Relaxed structures from a DFT study of these cases:
- pseudomorphic Ni on V(100)
- Ni (Fm-3m)

They can include metastable forms and reference structures, such as a clean host or a free molecule. Learned potentials proposed many of the starting structures, and made any amorphous part.

Whole layers (NiV10, net moment 0.1 μB), relaxed in r2SCAN+rVV10 with the first 2 atoms held:
11
Lattice="2.9752 0 0 0 2.9752 0 0 0 35.4" pbc="T T F"
V 0 0 2
V 1.488 1.488 3.488
V 0.002 0 4.961
V 1.494 1.488 6.478
V 0.011 0 7.951
V 1.502 1.488 9.435
V 0.016 0 10.927
V 1.504 1.488 12.426
V 0.017 0 13.878
V 1.504 1.488 15.359
Ni 0.016 0 16.592

Whole layers (NiV10), relaxed in PBEsol with the first 2 atoms held:
11
Lattice="2.9587 0 0 0 2.9587 0 0 0 35.2035" pbc="T T F"
V 0 0 1.989
V 1.479 1.479 3.468
V 2.958 0 4.903
V 1.478 1.479 6.426
V 2.958 0 7.888
V 1.479 1.479 9.365
V 2.958 0 10.848
V 1.476 1.479 12.341
V 2.953 0 13.787
V 1.473 1.479 15.252
Ni 2.952 0 16.497

Whole layers (NiV10), relaxed in rev-vdW-DF2 with the first 2 atoms held:
11
Lattice="2.976 0 0 0 2.976 0 0 0 35.4096" pbc="T T F"
V 0 0 2
V 1.488 1.488 3.489
V 0 0 4.933
V 1.489 1.488 6.464
V 0.003 0 7.936
V 1.492 1.488 9.421
V 0.005 0 10.911
V 1.493 1.488 12.415
V 0.005 0 13.871
V 1.493 1.488 15.341
Ni 0.005 0 16.608

Whole layers (NiV10, net moment 0.4 μB), relaxed in RPBE with the first 2 atoms held:
11
Lattice="3.0213 0 0 0 3.0213 0 0 0 35.9483" pbc="T T F"
V 0 0 2.031
V 1.511 1.511 3.542
V 0.001 0 5.016
V 1.512 1.511 6.562
V 0.003 0 8.057
V 1.514 1.511 9.566
V 0.004 0 11.078
V 1.515 1.511 12.603
V 0.004 0 14.081
V 1.514 1.511 15.569
Ni 0.003 0 16.857

Whole layers (Ni2V10, net moment 0.2 μB), relaxed in r2SCAN+rVV10 with the first 2 atoms held:
12
Lattice="2.9752 0 0 0 2.9752 0 0 0 35.4" pbc="T T F"
V 0 0 2
V 1.488 1.488 3.488
V 2.974 0 4.962
V 1.484 1.488 6.482
V 2.971 0 7.956
V 1.482 1.488 9.436
V 2.968 0 10.942
V 1.479 1.488 12.434
V 2.966 0 13.854
V 1.478 1.488 15.399
Ni 2.965 0 16.584
Ni 1.477 1.488 17.779

Whole layers (Ni2V10), relaxed in PBEsol with the first 2 atoms held:
12
Lattice="2.9587 0 0 0 2.9587 0 0 0 35.2035" pbc="T T F"
V 0 0 1.989
V 1.479 1.479 3.468
V 2.957 0 4.902
V 1.474 1.479 6.426
V 2.951 0 7.889
V 1.468 1.479 9.358
V 2.945 0 10.855
V 1.463 1.479 12.34
V 2.941 0 13.759
V 1.461 1.479 15.292
Ni 2.94 0 16.485
Ni 1.461 1.479 17.683

Whole layers (Ni2V10), relaxed in rev-vdW-DF2 with the first 2 atoms held:
12
Lattice="2.976 0 0 0 2.976 0 0 0 35.4096" pbc="T T F"
V 0 0 2
V 1.488 1.488 3.489
V 0.001 0 4.933
V 1.491 1.488 6.466
V 0.004 0 7.937
V 1.492 1.488 9.415
V 0.004 0 10.92
V 1.492 1.488 12.415
V 0.004 0 13.842
V 1.492 1.488 15.382
Ni 0.004 0 16.584
Ni 1.492 1.488 17.809

Whole layers (Ni2V10, net moment 0.4 μB), relaxed in RPBE with the first 2 atoms held:
12
Lattice="3.0213 0 0 0 3.0213 0 0 0 35.9483" pbc="T T F"
V 0 0 2.031
V 1.511 1.511 3.542
V 0.001 0 5.016
V 1.514 1.51 6.563
V 0.005 0 8.059
V 1.517 1.51 9.561
V 0.007 0 11.088
V 1.519 1.51 12.603
V 0.009 3.021 14.051
V 1.519 1.51 15.612
Ni 0.009 3.021 16.828
Ni 1.519 1.51 18.073

Whole layers (Ni3V10, net moment 1.8 μB), relaxed in r2SCAN+rVV10 with the first 2 atoms held:
13
Lattice="2.9752 0 0 0 2.9752 0 0 0 35.4" pbc="T T F"
V 0 0 2
V 1.488 1.488 3.488
V 0.001 0 4.961
V 1.489 1.488 6.478
V 0.003 0 7.952
V 1.492 1.488 9.435
V 0.005 0 10.929
V 1.492 1.488 12.426
V 0.005 0 13.874
V 1.493 1.488 15.368
Ni 0.005 0 16.642
Ni 1.493 1.488 17.936
Ni 0.006 0 19.05

Whole layers (Ni3V10, net moment 1.2 μB), relaxed in PBEsol with the first 2 atoms held:
13
Lattice="2.9587 0 0 0 2.9587 0 0 0 35.2035" pbc="T T F"
V 0 0 1.989
V 1.479 1.479 3.468
V 0 0 4.902
V 1.479 1.479 6.425
V 0 0 7.89
V 1.479 1.479 9.363
V 2.958 0 10.848
V 1.479 1.479 12.339
V 2.958 0 13.783
V 1.478 1.479 15.263
Ni 2.958 0 16.528
Ni 1.479 1.479 17.841
Ni 2.958 0 18.943

Whole layers (Ni3V10, net moment 1.2 μB), relaxed in rev-vdW-DF2 with the first 2 atoms held:
13
Lattice="2.976 0 0 0 2.976 0 0 0 35.4096" pbc="T T F"
V 0 0 2
V 1.488 1.488 3.489
V 2.975 0 4.933
V 1.484 1.488 6.464
V 2.968 0 7.937
V 1.477 1.488 9.419
V 2.963 0 10.912
V 1.473 1.488 12.413
V 2.96 0 13.866
V 1.472 1.488 15.352
Ni 2.96 0 16.627
Ni 1.472 1.488 17.964
Ni 2.96 0 19.084

Whole layers (Ni3V10, net moment 1.7 μB), relaxed in RPBE with the first 2 atoms held:
13
Lattice="3.0213 0 0 0 3.0213 0 0 0 35.9483" pbc="T T F"
V 0 0 2.031
V 1.511 1.511 3.542
V 0 0 5.016
V 1.511 1.511 6.562
V 0 0 8.058
V 1.511 1.511 9.564
V 0 0 11.079
V 1.511 1.511 12.602
V 0.001 0 14.077
V 1.511 1.511 15.581
Ni 0.001 0 16.881
Ni 1.511 1.511 18.243
Ni 0.001 0 19.376

Whole layers (NiV10, net moment 2.5 μB), relaxed in PBEsol with the first 2 atoms held:
11
Lattice="2.9587 0 0 0 2.9587 0 0 0 35.2035" pbc="T T F"
V 0 0 1.989
V 1.479 1.479 3.468
V 2.958 0 4.902
V 1.478 1.479 6.428
V 2.957 0 7.886
V 1.478 1.479 9.351
V 2.957 0 10.871
V 1.478 1.479 12.313
V 2.956 0 13.729
Ni 1.477 1.479 15.143
V 2.956 0 16.469

Whole layers (NiV10, net moment 2.6 μB), relaxed in rev-vdW-DF2 with the first 2 atoms held:
11
Lattice="2.976 0 0 0 2.976 0 0 0 35.4096" pbc="T T F"
V 0 0 2
V 1.488 1.488 3.489
V 2.975 0 4.932
V 1.485 1.488 6.468
V 2.972 0 7.935
V 1.484 1.488 9.408
V 2.97 0 10.936
V 1.481 1.488 12.389
V 2.968 0 13.813
Ni 1.48 1.488 15.238
V 2.968 0 16.59

Whole layers (NiV10, net moment 2.4 μB), relaxed in RPBE with the first 2 atoms held:
11
Lattice="3.0213 0 0 0 3.0213 0 0 0 35.9483" pbc="T T F"
V 0 0 2.031
V 1.511 1.511 3.542
V 0 0 5.016
V 1.512 1.51 6.565
V 0.001 0 8.056
V 1.512 1.51 9.556
V 0.002 0 11.101
V 1.513 1.51 12.579
V 0.002 0 14.03
Ni 1.512 1.51 15.46
V 0.002 0 16.863

Whole layers (NiV10, net moment 2.8 μB), relaxed in r2SCAN+rVV10 with the first 2 atoms held:
11
Lattice="2.9752 0 0 0 2.9752 0 0 0 35.4" pbc="T T F"
V 0 0 2
V 1.488 1.488 3.488
V 0.001 0 4.962
V 1.49 1.488 6.479
V 0.002 0 7.947
V 1.49 1.488 9.426
V 0.003 0 10.943
V 1.492 1.488 12.402
V 0.005 0 13.846
Ni 1.493 1.488 15.22
V 0.006 0 16.661
